Relaxed structures from a DFT study of these cases:
- a 2-atom Cu cluster on bare InP(110)
- a single Cu adatom on bare InP(110)
- a 3-atom Cu cluster on bare InP(110)
- a 4-atom Cu cluster on bare InP(110)
- a 5-atom Cu cluster on bare InP(110)
- a 6-atom Cu cluster on bare InP(110)

They can include metastable forms and reference structures, such as a clean host or a free molecule. Learned potentials proposed many of the starting structures, and made any amorphous part.

A slab (Cu2In30P30), relaxed in rev-vdW-DF2 with the first 24 atoms held:
62
Lattice="12.4857 0 0 0 11.7716 0 0 0 27.3" pbc="T T F"
P 2.081 1.657 2.001
P 6.243 1.657 2.001
P 10.405 1.657 2.001
P 2.081 7.543 2.001
P 6.243 7.543 2.001
P 10.405 7.543 2.001
In 0 0.414 2.651
In 4.162 0.414 2.651
In 8.324 0.414 2.651
In 0 6.3 2.651
In 4.162 6.3 2.651
In 8.324 6.3 2.651
In 2.081 2.927 4.232
In 6.243 2.927 4.232
In 10.405 2.927 4.232
In 2.081 8.813 4.232
In 6.243 8.813 4.232
In 10.405 8.813 4.232
P 0 4.406 4.312
P 4.162 4.406 4.312
P 8.324 4.406 4.312
P 0 10.292 4.312
P 4.162 10.292 4.312
P 8.324 10.292 4.312
P 2.081 1.524 6.426
P 6.239 1.491 6.396
P 10.408 1.491 6.396
In 0.015 5.888 6.43
In 4.147 5.888 6.43
In 8.324 5.923 6.417
P 2.081 7.431 6.446
P 6.223 7.399 6.414
P 10.425 7.399 6.414
In 0.013 11.761 6.432
In 4.148 11.761 6.432
In 8.324 11.766 6.409
P 8.324 10.19 8.434
In 6.263 2.934 8.523
In 10.384 2.934 8.524
P 8.324 4.477 8.549
In 2.081 2.952 8.595
P 4.176 4.428 8.553
P 12.471 4.428 8.553
In 6.234 8.72 8.647
In 10.414 8.72 8.647
P 4.194 10.322 8.56
P 12.454 10.322 8.56
In 2.081 8.843 8.655
In 8.324 0.211 10.173
In 0 0.482 10.232
In 4.162 0.482 10.231
In 4.184 6.316 10.28
In 12.464 6.316 10.28
Cu 8.32 3.197 10.689
In 8.324 6.049 10.69
P 6.373 1.679 10.861
P 10.274 1.68 10.861
P 2.081 1.767 10.911
P 2.081 7.572 10.906
P 6.258 7.571 10.924
P 10.39 7.571 10.924
Cu 8.325 4.454 12.671

A slab (Cu3In30P30, net moment 1 μB), relaxed in r2SCAN+rVV10 with the first 24 atoms held:
63
Lattice="12.4857 0 0 0 11.7716 0 0 0 27.3" pbc="T T F"
P 2.081 1.657 2.001
P 6.243 1.657 2.001
P 10.405 1.657 2.001
P 2.081 7.543 2.001
P 6.243 7.543 2.001
P 10.405 7.543 2.001
In 0 0.414 2.651
In 4.162 0.414 2.651
In 8.324 0.414 2.651
In 0 6.3 2.651
In 4.162 6.3 2.651
In 8.324 6.3 2.651
In 2.081 2.927 4.232
In 6.243 2.927 4.232
In 10.405 2.927 4.232
In 2.081 8.813 4.232
In 6.243 8.813 4.232
In 10.405 8.813 4.232
P 0 4.406 4.312
P 4.162 4.406 4.312
P 8.324 4.406 4.312
P 0 10.292 4.312
P 4.162 10.292 4.312
P 8.324 10.292 4.312
In 4.204 0.062 6.348
P 2.054 7.318 6.333
In 8.354 0.027 6.408
In 12.48 0.024 6.398
P 2.083 1.529 6.417
P 6.282 1.541 6.404
P 10.423 1.548 6.42
In 12.452 5.833 6.431
In 4.165 5.869 6.395
In 8.337 5.862 6.414
P 6.248 7.362 6.374
P 10.406 7.384 6.401
In 2.123 8.82 8.376
In 6.311 8.861 8.448
P 4.184 10.317 8.36
P 4.194 4.37 8.473
P 8.314 4.394 8.52
In 10.383 8.876 8.505
P 0.023 10.307 8.485
P 8.333 10.38 8.501
In 2.103 2.912 8.626
P -0.001 4.405 8.58
In 6.248 2.81 8.653
In 10.37 2.85 8.671
Cu 2.734 0.025 9.194
In 4.231 6.262 10.093
In 8.495 6.298 10.142
In 0.001 6.386 10.149
In 12.395 0.39 10.252
In 8.196 0.051 10.669
P 6.323 7.512 10.702
P 2.2 7.607 10.698
P 2.139 1.47 10.773
P 10.46 7.678 10.815
P 10.306 1.556 10.871
P 6.307 1.769 10.931
In 4.557 11.756 11.039
Cu 3.396 9.425 11.235
Cu 5.786 9.52 11.453

A slab (Cu3In30P30, net moment 1 μB), relaxed in r2SCAN+rVV10 with the first 24 atoms held:
63
Lattice="12.4857 0 0 0 11.7716 0 0 0 27.3" pbc="T T F"
P 2.081 1.657 2.001
P 6.243 1.657 2.001
P 10.405 1.657 2.001
P 2.081 7.543 2.001
P 6.243 7.543 2.001
P 10.405 7.543 2.001
In 0 0.414 2.651
In 4.162 0.414 2.651
In 8.324 0.414 2.651
In 0 6.3 2.651
In 4.162 6.3 2.651
In 8.324 6.3 2.651
In 2.081 2.927 4.232
In 6.243 2.927 4.232
In 10.405 2.927 4.232
In 2.081 8.813 4.232
In 6.243 8.813 4.232
In 10.405 8.813 4.232
P 0 4.406 4.312
P 4.162 4.406 4.312
P 8.324 4.406 4.312
P 0 10.292 4.312
P 4.162 10.292 4.312
P 8.324 10.292 4.312
P 10.42 1.417 6.32
P 2.088 1.488 6.394
P 6.239 1.483 6.38
In 0.007 5.911 6.389
In 4.153 5.904 6.398
In 8.31 5.95 6.35
P 2.077 7.42 6.414
P 6.223 7.417 6.401
P 10.414 7.42 6.395
In 0.034 11.726 6.424
In 4.163 11.742 6.441
In 8.303 11.738 6.41
In 10.367 2.882 8.37
P 8.312 4.443 8.36
In 6.233 2.906 8.513
P 4.163 4.415 8.485
P 12.48 4.408 8.462
P 8.312 10.253 8.512
In 2.109 2.882 8.555
In 10.376 8.741 8.622
In 6.223 8.754 8.614
In 2.119 8.867 8.566
P 4.193 10.344 8.56
P 12.45 10.3 8.564
Cu 10.061 5.532 9.35
In 8.256 0.389 10.14
In 0.085 0.486 10.167
In 0.126 6.283 10.204
In 4.169 6.289 10.182
In 3.99 0.035 10.72
P 6.153 1.584 10.727
P 10.356 1.658 10.682
P 2.072 1.769 10.846
P 10.35 7.284 10.754
P 2.126 7.59 10.817
In 7.97 5.735 10.911
P 6.215 7.535 10.871
Cu 9.496 3.642 11.212
Cu 7.184 3.334 11.541

A slab (Cu3In30P30, net moment 1 μB), relaxed in r2SCAN+rVV10 with the first 24 atoms held:
63
Lattice="12.4857 0 0 0 11.7716 0 0 0 27.3" pbc="T T F"
P 2.081 1.657 2.001
P 6.243 1.657 2.001
P 10.405 1.657 2.001
P 2.081 7.543 2.001
P 6.243 7.543 2.001
P 10.405 7.543 2.001
In 0 0.414 2.651
In 4.162 0.414 2.651
In 8.324 0.414 2.651
In 0 6.3 2.651
In 4.162 6.3 2.651
In 8.324 6.3 2.651
In 2.081 2.927 4.232
In 6.243 2.927 4.232
In 10.405 2.927 4.232
In 2.081 8.813 4.232
In 6.243 8.813 4.232
In 10.405 8.813 4.232
P 0 4.406 4.312
P 4.162 4.406 4.312
P 8.324 4.406 4.312
P 0 10.292 4.312
P 4.162 10.292 4.312
P 8.324 10.292 4.312
In 4.242 0.034 6.351
In 8.352 0.015 6.397
In 12.471 0.007 6.415
P 2.084 1.5 6.429
P 6.284 1.53 6.401
P 10.417 1.532 6.404
In 8.295 5.846 6.426
In 4.178 5.902 6.382
In 12.442 5.917 6.376
P 2.068 7.363 6.367
P 6.247 7.4 6.386
P 10.354 7.386 6.386
P 4.199 4.394 8.449
P 4.133 10.345 8.444
In 2.022 3.089 8.513
P 8.265 4.355 8.52
P 12.412 4.494 8.498
In 2.068 8.841 8.463
In 10.396 8.84 8.513
In 6.241 8.864 8.505
P 8.324 10.332 8.492
P 12.465 10.315 8.487
In 10.391 2.898 8.603
In 6.187 2.779 8.665
Cu 2.804 0.46 8.773
In 4.279 6.278 10.086
In 8.322 6.311 10.106
In 8.354 0.417 10.228
In 12.398 6.378 10.175
In 12.418 0.187 10.477
P 2.175 1.644 10.603
P 2.148 7.468 10.694
P 10.417 1.671 10.831
P 6.261 7.618 10.765
P 10.35 7.631 10.801
P 6.229 1.529 10.896
In 4.417 11.512 10.885
Cu 2.906 9.405 11.446
Cu 2.05 11.551 11.831

A slab (Cu3In30P30, net moment 1 μB), relaxed in r2SCAN+rVV10 with the first 24 atoms held:
63
Lattice="12.4857 0 0 0 11.7716 0 0 0 27.3" pbc="T T F"
P 2.081 1.657 2.001
P 6.243 1.657 2.001
P 10.405 1.657 2.001
P 2.081 7.543 2.001
P 6.243 7.543 2.001
P 10.405 7.543 2.001
In 0 0.414 2.651
In 4.162 0.414 2.651
In 8.324 0.414 2.651
In 0 6.3 2.651
In 4.162 6.3 2.651
In 8.324 6.3 2.651
In 2.081 2.927 4.232
In 6.243 2.927 4.232
In 10.405 2.927 4.232
In 2.081 8.813 4.232
In 6.243 8.813 4.232
In 10.405 8.813 4.232
P 0 4.406 4.312
P 4.162 4.406 4.312
P 8.324 4.406 4.312
P 0 10.292 4.312
P 4.162 10.292 4.312
P 8.324 10.292 4.312
In 8.322 5.953 6.346
P 2.08 1.49 6.384
P 6.243 1.475 6.374
P 10.402 1.479 6.378
In 0.009 5.906 6.391
In 4.151 5.906 6.389
P 2.081 7.418 6.413
P 6.224 7.409 6.398
P 10.42 7.408 6.395
In 0.006 11.765 6.4
In 4.153 11.765 6.4
In 8.324 11.757 6.397
P 8.317 4.411 8.387
In 2.08 2.863 8.543
In 6.223 2.856 8.509
In 10.419 2.865 8.516
P 0.009 4.384 8.466
P 4.154 4.381 8.46
P 8.323 10.235 8.465
P 4.179 10.324 8.508
P 12.468 10.316 8.506
In 2.084 8.846 8.575
In 6.229 8.768 8.589
In 10.415 8.765 8.587
Cu 7.076 5.79 9.698
Cu 9.566 5.786 9.691
In 8.326 0.33 10.115
In 0.033 0.467 10.142
In 0.091 6.262 10.14
In 4.079 6.253 10.141
In 4.133 0.427 10.204
P 10.35 1.649 10.785
P 2.084 1.711 10.842
P 6.301 1.653 10.775
P 6.149 7.511 10.839
P 10.497 7.504 10.834
P 2.087 7.575 10.834
Cu 8.323 7.284 11.136
In 8.322 3.828 11.62

A slab (Cu3In30P30, net moment 1 μB), relaxed in PBEsol with the first 24 atoms held:
63
Lattice="12.4857 0 0 0 11.7716 0 0 0 27.3" pbc="T T F"
P 2.081 1.657 2.001
P 6.243 1.657 2.001
P 10.405 1.657 2.001
P 2.081 7.543 2.001
P 6.243 7.543 2.001
P 10.405 7.543 2.001
In 0 0.414 2.651
In 4.162 0.414 2.651
In 8.324 0.414 2.651
In 0 6.3 2.651
In 4.162 6.3 2.651
In 8.324 6.3 2.651
In 2.081 2.927 4.232
In 6.243 2.927 4.232
In 10.405 2.927 4.232
In 2.081 8.813 4.232
In 6.243 8.813 4.232
In 10.405 8.813 4.232
P 0 4.406 4.312
P 4.162 4.406 4.312
P 8.324 4.406 4.312
P 0 10.292 4.312
P 4.162 10.292 4.312
P 8.324 10.292 4.312
P 10.418 1.421 6.317
In 8.315 5.96 6.337
P 2.087 1.49 6.389
P 6.239 1.489 6.38
In 0.005 5.916 6.382
In 4.155 5.906 6.391
P 2.078 7.417 6.406
P 6.223 7.417 6.393
P 10.416 7.424 6.387
In 0.031 11.733 6.415
In 8.3 11.745 6.403
In 4.165 11.753 6.427
P 8.318 4.456 8.347
In 10.364 2.874 8.374
In 2.104 2.888 8.538
In 6.245 2.907 8.517
P 4.166 4.409 8.471
P 12.472 4.416 8.457
In 2.117 8.867 8.546
P 4.194 10.337 8.538
P 8.311 10.252 8.496
P 12.449 10.294 8.544
In 10.375 8.739 8.609
In 6.225 8.754 8.599
Cu 10.135 5.524 9.277
In 8.254 0.4 10.107
In 0.076 0.498 10.118
In 4.178 6.298 10.141
In 0.142 6.302 10.182
In 3.974 0.078 10.635
P 6.149 1.574 10.728
P 10.353 1.651 10.69
P 10.343 7.266 10.726
P 2.054 1.78 10.832
In 7.992 5.741 10.83
P 6.227 7.532 10.849
P 2.143 7.605 10.799
Cu 9.515 3.659 11.099
Cu 7.208 3.337 11.446

A slab (Cu3In30P30, net moment 1 μB), relaxed in rev-vdW-DF2 with the first 24 atoms held:
63
Lattice="12.4857 0 0 0 11.7716 0 0 0 27.3" pbc="T T F"
P 2.081 1.657 2.001
P 6.243 1.657 2.001
P 10.405 1.657 2.001
P 2.081 7.543 2.001
P 6.243 7.543 2.001
P 10.405 7.543 2.001
In 0 0.414 2.651
In 4.162 0.414 2.651
In 8.324 0.414 2.651
In 0 6.3 2.651
In 4.162 6.3 2.651
In 8.324 6.3 2.651
In 2.081 2.927 4.232
In 6.243 2.927 4.232
In 10.405 2.927 4.232
In 2.081 8.813 4.232
In 6.243 8.813 4.232
In 10.405 8.813 4.232
P 0 4.406 4.312
P 4.162 4.406 4.312
P 8.324 4.406 4.312
P 0 10.292 4.312
P 4.162 10.292 4.312
P 8.324 10.292 4.312
P 10.419 1.383 6.307
P 2.092 1.508 6.425
P 6.221 1.517 6.429
In 0.017 5.9 6.42
In 4.152 5.898 6.431
In 8.336 5.94 6.395
P 2.077 7.433 6.441
P 6.234 7.41 6.44
P 10.431 7.437 6.433
In 0.048 11.719 6.443
In 8.272 11.744 6.43
In 4.156 11.74 6.466
In 10.489 2.849 8.355
P 8.391 4.335 8.397
P 0.051 4.388 8.499
P 8.265 10.259 8.538
In 2.149 2.876 8.622
In 6.225 2.913 8.616
P 4.175 4.457 8.573
In 2.063 8.852 8.633
P 4.149 10.34 8.604
P 12.427 10.35 8.622
In 6.181 8.742 8.673
In 10.357 8.788 8.668
Cu 9.407 5.979 9.498
In 8.26 0.374 10.211
In 0.033 0.55 10.262
In 12.416 6.246 10.254
In 4.018 6.328 10.31
Cu 9.189 3.746 10.714
In 3.94 0 10.804
P 6.13 1.552 10.838
P 10.293 1.741 10.786
P 10.265 7.444 10.9
P 1.944 7.598 10.911
P 2.061 1.808 10.963
P 5.996 7.719 11.041
In 7.625 5.823 11.401
Cu 7.049 3.326 11.769

A slab (Cu3In30P30, net moment 1 μB), relaxed in PBEsol with the first 24 atoms held:
63
Lattice="12.4857 0 0 0 11.7716 0 0 0 27.3" pbc="T T F"
P 2.081 1.657 2.001
P 6.243 1.657 2.001
P 10.405 1.657 2.001
P 2.081 7.543 2.001
P 6.243 7.543 2.001
P 10.405 7.543 2.001
In 0 0.414 2.651
In 4.162 0.414 2.651
In 8.324 0.414 2.651
In 0 6.3 2.651
In 4.162 6.3 2.651
In 8.324 6.3 2.651
In 2.081 2.927 4.232
In 6.243 2.927 4.232
In 10.405 2.927 4.232
In 2.081 8.813 4.232
In 6.243 8.813 4.232
In 10.405 8.813 4.232
P 0 4.406 4.312
P 4.162 4.406 4.312
P 8.324 4.406 4.312
P 0 10.292 4.312
P 4.162 10.292 4.312
P 8.324 10.292 4.312
In 4.245 0.042 6.341
In 8.354 0.022 6.387
In 12.468 0.013 6.404
P 2.083 1.499 6.429
P 6.288 1.534 6.396
P 10.417 1.54 6.403
In 4.181 5.91 6.373
In 8.297 5.852 6.418
In 12.443 5.924 6.368
P 2.07 7.365 6.36
P 6.251 7.404 6.377
P 10.356 7.39 6.379
P 4.203 4.395 8.435
P 4.124 10.35 8.431
In 2.023 3.1 8.491
P 8.258 4.362 8.511
P 12.408 4.495 8.485
In 2.065 8.84 8.452
In 10.392 8.843 8.497
In 6.236 8.87 8.487
P 8.322 10.334 8.475
P 12.464 10.315 8.47
In 10.383 2.907 8.594
Cu 2.801 0.468 8.74
In 6.19 2.779 8.654
In 4.284 6.296 10.047
In 8.314 6.337 10.071
In 12.392 6.399 10.138
In 8.355 0.429 10.191
In 12.423 0.218 10.414
P 2.192 1.645 10.576
P 2.151 7.472 10.681
P 10.417 1.675 10.82
P 6.254 7.642 10.751
P 10.343 7.646 10.784
In 4.427 11.513 10.841
P 6.232 1.532 10.885
Cu 2.912 9.412 11.374
Cu 2.052 11.549 11.77

A slab (Cu3In30P30, net moment 1 μB), relaxed in rev-vdW-DF2 with the first 24 atoms held:
63
Lattice="12.4857 0 0 0 11.7716 0 0 0 27.3" pbc="T T F"
P 2.081 1.657 2.001
P 6.243 1.657 2.001
P 10.405 1.657 2.001
P 2.081 7.543 2.001
P 6.243 7.543 2.001
P 10.405 7.543 2.001
In 0 0.414 2.651
In 4.162 0.414 2.651
In 8.324 0.414 2.651
In 0 6.3 2.651
In 4.162 6.3 2.651
In 8.324 6.3 2.651
In 2.081 2.927 4.232
In 6.243 2.927 4.232
In 10.405 2.927 4.232
In 2.081 8.813 4.232
In 6.243 8.813 4.232
In 10.405 8.813 4.232
P 0 4.406 4.312
P 4.162 4.406 4.312
P 8.324 4.406 4.312
P 0 10.292 4.312
P 4.162 10.292 4.312
P 8.324 10.292 4.312
In 4.194 0.016 6.406
In 8.345 0.004 6.426
P 2.077 1.499 6.393
P 6.269 1.514 6.425
P 10.412 1.537 6.434
In 4.193 5.885 6.421
In 12.466 5.9 6.412
P 2.086 7.375 6.404
P 6.254 7.421 6.431
P 10.375 7.388 6.421
In 12.468 11.768 6.439
In 8.302 5.84 6.466
In 2.078 2.94 8.538
P 4.22 4.352 8.501
P 12.475 4.436 8.527
In 2.095 8.848 8.526
P 4.131 10.398 8.546
P 8.252 4.338 8.582
In 10.426 8.816 8.579
In 6.238 8.88 8.577
P 0.001 10.335 8.559
P 8.356 10.33 8.552
In 6.194 2.695 8.741
In 10.405 2.904 8.652
Cu 3.268 0.495 9.502
In 4.29 6.227 10.178
In 8.329 6.295 10.207
In 8.427 0.4 10.326
In 12.391 6.287 10.26
In 12.481 0.303 10.471
P 2.142 7.431 10.752
P 10.454 1.722 10.949
P 2.13 1.861 10.889
P 6.258 7.634 10.869
P 10.374 7.623 10.903
P 6.265 1.458 11.03
In 4.793 11.063 11.363
Cu 2.221 11.563 11.748
Cu 2.83 9.288 11.754

A slab (Cu4In30P30), relaxed in r2SCAN+rVV10 with the first 24 atoms held:
64
Lattice="12.4857 0 0 0 11.7716 0 0 0 27.3" pbc="T T F"
P 2.081 1.657 2.001
P 6.243 1.657 2.001
P 10.405 1.657 2.001
P 2.081 7.543 2.001
P 6.243 7.543 2.001
P 10.405 7.543 2.001
In 0 0.414 2.651
In 4.162 0.414 2.651
In 8.324 0.414 2.651
In 0 6.3 2.651
In 4.162 6.3 2.651
In 8.324 6.3 2.651
In 2.081 2.927 4.232
In 6.243 2.927 4.232
In 10.405 2.927 4.232
In 2.081 8.813 4.232
In 6.243 8.813 4.232
In 10.405 8.813 4.232
P 0 4.406 4.312
P 4.162 4.406 4.312
P 8.324 4.406 4.312
P 0 10.292 4.312
P 4.162 10.292 4.312
P 8.324 10.292 4.312
P 6.249 7.297 6.326
In 0.003 0.018 6.412
In 4.133 0.063 6.364
In 8.358 0.061 6.365
P 6.249 1.524 6.384
P 2.055 1.559 6.427
P 10.437 1.559 6.426
In 4.137 5.851 6.403
In 8.362 5.854 6.402
P 2.075 7.372 6.395
P 10.425 7.373 6.396
In 0.006 5.833 6.46
In 6.245 8.798 8.36
In 2.139 8.916 8.448
P 4.234 10.396 8.425
P 8.258 10.399 8.429
P 4.159 4.337 8.479
P 8.331 4.357 8.486
In 10.35 8.916 8.451
P 0.004 10.326 8.519
In 6.252 2.849 8.615
In 2.092 2.825 8.709
In 10.393 2.825 8.705
P 12.484 4.442 8.652
Cu 6.243 11.66 9.03
In 4.16 6.238 10.091
In 8.322 6.252 10.101
In 12.483 6.446 10.248
In -0.001 0.404 10.299
P 6.242 1.447 10.723
P 6.236 7.578 10.707
P 2.209 7.675 10.757
P 10.273 7.684 10.767
P 2.153 1.521 10.896
P 10.332 1.522 10.893
In 4.156 11.645 10.89
In 8.327 11.646 10.892
Cu 3.807 9.178 11.413
Cu 8.662 9.179 11.413
Cu 6.231 9.74 11.405

A slab (Cu4In30P30), relaxed in r2SCAN+rVV10 with the first 24 atoms held:
64
Lattice="12.4857 0 0 0 11.7716 0 0 0 27.3" pbc="T T F"
P 2.081 1.657 2.001
P 6.243 1.657 2.001
P 10.405 1.657 2.001
P 2.081 7.543 2.001
P 6.243 7.543 2.001
P 10.405 7.543 2.001
In 0 0.414 2.651
In 4.162 0.414 2.651
In 8.324 0.414 2.651
In 0 6.3 2.651
In 4.162 6.3 2.651
In 8.324 6.3 2.651
In 2.081 2.927 4.232
In 6.243 2.927 4.232
In 10.405 2.927 4.232
In 2.081 8.813 4.232
In 6.243 8.813 4.232
In 10.405 8.813 4.232
P 0 4.406 4.312
P 4.162 4.406 4.312
P 8.324 4.406 4.312
P 0 10.292 4.312
P 4.162 10.292 4.312
P 8.324 10.292 4.312
P 2.089 1.467 6.37
P 6.26 1.464 6.381
P 10.411 1.474 6.376
In 8.313 5.902 6.398
In 12.458 5.935 6.384
In 4.16 5.95 6.356
P 2.067 7.411 6.387
P 6.255 7.431 6.409
P 10.366 7.429 6.415
In 0.005 11.746 6.4
In 4.168 11.746 6.405
In 8.344 11.731 6.438
In 2.034 2.976 8.441
In 6.186 3.009 8.418
In 10.436 2.995 8.434
P 0.002 4.483 8.434
P 4.126 4.46 8.384
P 0.007 10.18 8.443
P 8.317 4.415 8.485
P 4.161 10.232 8.485
In 2.099 8.662 8.639
In 6.301 8.808 8.606
P 8.359 10.378 8.631
In 10.423 8.702 8.685
In 12.33 0.272 10.069
In 4.138 0.367 10.089
In 8.102 0.605 10.229
In 8.424 6.276 10.217
In 4.363 6.085 10.352
P 1.957 1.506 10.64
P 10.374 1.7 10.729
In 0.081 5.77 10.708
P 5.962 1.935 10.795
P 6.349 7.538 10.812
P 10.544 7.391 10.879
P 2.111 7.512 10.882
Cu 11.68 3.375 11.396
Cu 4.045 3.599 11.443
Cu 1.584 3.46 11.562
Cu 2.478 5.537 11.871

A slab (Cu4In30P30), relaxed in r2SCAN+rVV10 with the first 24 atoms held:
64
Lattice="12.4857 0 0 0 11.7716 0 0 0 27.3" pbc="T T F"
P 2.081 1.657 2.001
P 6.243 1.657 2.001
P 10.405 1.657 2.001
P 2.081 7.543 2.001
P 6.243 7.543 2.001
P 10.405 7.543 2.001
In 0 0.414 2.651
In 4.162 0.414 2.651
In 8.324 0.414 2.651
In 0 6.3 2.651
In 4.162 6.3 2.651
In 8.324 6.3 2.651
In 2.081 2.927 4.232
In 6.243 2.927 4.232
In 10.405 2.927 4.232
In 2.081 8.813 4.232
In 6.243 8.813 4.232
In 10.405 8.813 4.232
P 0 4.406 4.312
P 4.162 4.406 4.312
P 8.324 4.406 4.312
P 0 10.292 4.312
P 4.162 10.292 4.312
P 8.324 10.292 4.312
P 2.101 1.462 6.359
P 6.263 1.483 6.387
P 10.408 1.49 6.37
In 4.168 5.913 6.402
In 8.318 5.9 6.4
In 12.47 5.936 6.375
P 2.088 7.398 6.39
P 6.248 7.414 6.411
P 10.384 7.416 6.398
In 4.189 11.747 6.41
In 8.345 11.749 6.412
In 12.482 11.763 6.388
In 2.028 3.001 8.383
In 10.444 2.996 8.441
P 12.483 4.5 8.433
P 0.011 10.228 8.434
In 6.238 2.963 8.484
P 8.328 4.426 8.493
P 4.18 4.452 8.507
P 4.145 10.27 8.505
P 8.379 10.297 8.525
In 2.08 8.703 8.609
In 10.449 8.707 8.642
In 6.269 8.817 8.586
In 12.464 0.34 10.06
In 4.209 0.398 10.141
In 8.214 0.449 10.142
In 8.369 6.3 10.207
In 4.269 6.286 10.449
P 2.051 1.647 10.685
P 10.407 1.637 10.692
Cu 3.466 3.804 10.72
In 12.429 5.801 10.703
P 6.189 1.773 10.801
P 6.335 7.613 10.829
P 10.47 7.456 10.861
P 1.975 7.635 10.877
Cu 11.46 3.435 11.425
Cu 1.318 3.526 11.699
Cu 2.284 5.639 11.823

A slab (Cu4In30P30), relaxed in r2SCAN+rVV10 with the first 24 atoms held:
64
Lattice="12.4857 0 0 0 11.7716 0 0 0 27.3" pbc="T T F"
P 2.081 1.657 2.001
P 6.243 1.657 2.001
P 10.405 1.657 2.001
P 2.081 7.543 2.001
P 6.243 7.543 2.001
P 10.405 7.543 2.001
In 0 0.414 2.651
In 4.162 0.414 2.651
In 8.324 0.414 2.651
In 0 6.3 2.651
In 4.162 6.3 2.651
In 8.324 6.3 2.651
In 2.081 2.927 4.232
In 6.243 2.927 4.232
In 10.405 2.927 4.232
In 2.081 8.813 4.232
In 6.243 8.813 4.232
In 10.405 8.813 4.232
P 0 4.406 4.312
P 4.162 4.406 4.312
P 8.324 4.406 4.312
P 0 10.292 4.312
P 4.162 10.292 4.312
P 8.324 10.292 4.312
P 10.405 7.286 6.318
In 4.161 0.019 6.411
In 0.026 0.065 6.361
In 8.298 0.066 6.361
P 10.405 1.53 6.375
P 2.108 1.557 6.426
P 6.215 1.555 6.424
In 0.034 5.848 6.403
In 8.289 5.849 6.401
P 2.094 7.369 6.394
P 6.23 7.37 6.395
In 4.162 5.833 6.458
In 10.404 8.792 8.341
In 2.023 8.911 8.448
In 6.303 8.913 8.448
P 8.392 10.395 8.418
P 12.42 10.393 8.418
P 8.327 4.341 8.48
P 12.482 4.347 8.487
P 4.162 10.321 8.515
In 10.407 2.827 8.617
P 4.165 4.434 8.644
In 2.064 2.83 8.704
In 6.261 2.823 8.703
Cu 10.413 11.569 9.115
In 8.32 6.242 10.086
In 12.478 6.25 10.098
In 4.17 6.436 10.242
In 4.164 0.399 10.29
P 10.405 1.437 10.729
P 10.395 7.596 10.702
P 1.958 7.666 10.754
P 6.375 7.676 10.758
P 2.019 1.526 10.893
P 6.313 1.519 10.892
In 0.027 11.648 10.899
In 8.305 11.635 10.901
Cu 8.041 9.142 11.397
Cu 0.356 9.166 11.41
Cu 10.439 9.764 11.393

A slab (Cu4In30P30), relaxed in r2SCAN+rVV10 with the first 24 atoms held:
64
Lattice="12.4857 0 0 0 11.7716 0 0 0 27.3" pbc="T T F"
P 2.081 1.657 2.001
P 6.243 1.657 2.001
P 10.405 1.657 2.001
P 2.081 7.543 2.001
P 6.243 7.543 2.001
P 10.405 7.543 2.001
In 0 0.414 2.651
In 4.162 0.414 2.651
In 8.324 0.414 2.651
In 0 6.3 2.651
In 4.162 6.3 2.651
In 8.324 6.3 2.651
In 2.081 2.927 4.232
In 6.243 2.927 4.232
In 10.405 2.927 4.232
In 2.081 8.813 4.232
In 6.243 8.813 4.232
In 10.405 8.813 4.232
P 0 4.406 4.312
P 4.162 4.406 4.312
P 8.324 4.406 4.312
P 0 10.292 4.312
P 4.162 10.292 4.312
P 8.324 10.292 4.312
P 6.241 7.286 6.318
In -0.001 0.02 6.41
In 4.135 0.066 6.36
In 8.35 0.067 6.36
P 6.241 1.53 6.376
P 2.053 1.557 6.425
P 10.432 1.557 6.425
In 4.125 5.849 6.402
In 8.357 5.849 6.402
P 2.066 7.37 6.394
P 10.416 7.37 6.394
In 12.484 5.832 6.458
In 6.243 8.793 8.339
In 2.14 8.915 8.445
In 10.345 8.916 8.445
P 4.231 10.394 8.417
P 8.254 10.394 8.416
P 4.164 4.348 8.485
P 8.32 4.342 8.482
P -0.001 10.322 8.513
In 6.24 2.832 8.618
P -0.001 4.433 8.644
In 2.099 2.826 8.704
In 10.386 2.825 8.705
Cu 6.242 11.6 9.094
In 8.324 6.244 10.09
In 4.163 6.251 10.095
In -0.001 6.435 10.238
In -0.001 0.399 10.29
P 6.243 1.442 10.731
P 6.246 7.598 10.703
P 2.206 7.674 10.753
P 10.278 7.673 10.751
P 2.149 1.518 10.892
P 10.335 1.518 10.892
In 4.144 11.639 10.896
In 8.341 11.637 10.897
Cu 3.849 9.148 11.401
Cu 8.632 9.145 11.401
Cu 6.242 9.764 11.398

A slab (Cu4In30P30), relaxed in r2SCAN+rVV10 with the first 24 atoms held:
64
Lattice="12.4857 0 0 0 11.7716 0 0 0 27.3" pbc="T T F"
P 2.081 1.657 2.001
P 6.243 1.657 2.001
P 10.405 1.657 2.001
P 2.081 7.543 2.001
P 6.243 7.543 2.001
P 10.405 7.543 2.001
In 0 0.414 2.651
In 4.162 0.414 2.651
In 8.324 0.414 2.651
In 0 6.3 2.651
In 4.162 6.3 2.651
In 8.324 6.3 2.651
In 2.081 2.927 4.232
In 6.243 2.927 4.232
In 10.405 2.927 4.232
In 2.081 8.813 4.232
In 6.243 8.813 4.232
In 10.405 8.813 4.232
P 0 4.406 4.312
P 4.162 4.406 4.312
P 8.324 4.406 4.312
P 0 10.292 4.312
P 4.162 10.292 4.312
P 8.324 10.292 4.312
P 10.408 7.306 6.321
In 0.025 0.024 6.402
In 4.154 0.018 6.402
In 8.293 0.023 6.4
P 2.086 1.532 6.43
P 6.226 1.522 6.401
P 10.402 1.5 6.385
In 0.056 5.897 6.376
In 4.194 5.852 6.423
In 8.294 5.87 6.389
P 2.122 7.399 6.385
P 6.238 7.392 6.389
In 10.341 8.762 8.394
P 8.307 10.285 8.427
In 10.476 2.993 8.488
P 0.088 4.434 8.458
P 4.203 4.377 8.514
P 8.319 4.363 8.461
In 6.214 8.845 8.515
In 2.059 8.891 8.469
P 12.376 10.297 8.484
P 4.145 10.35 8.516
In 6.293 2.808 8.647
In 2.117 2.842 8.681
Cu 11.329 0.341 9.299
In 8.151 6.24 10.103
In 0.016 6.306 10.11
In 4.124 6.321 10.123
In 4.274 0.421 10.285
In 8.411 11.659 10.605
P 10.308 7.418 10.655
P 2.023 7.652 10.746
P 10.583 1.932 10.799
P 6.183 7.602 10.788
P 6.455 1.507 10.862
Cu 0.26 1.29 11.032
P 2.363 1.839 10.997
In 0.314 10.361 11.336
Cu 10.1 9.471 11.462
Cu 10.624 11.716 11.741
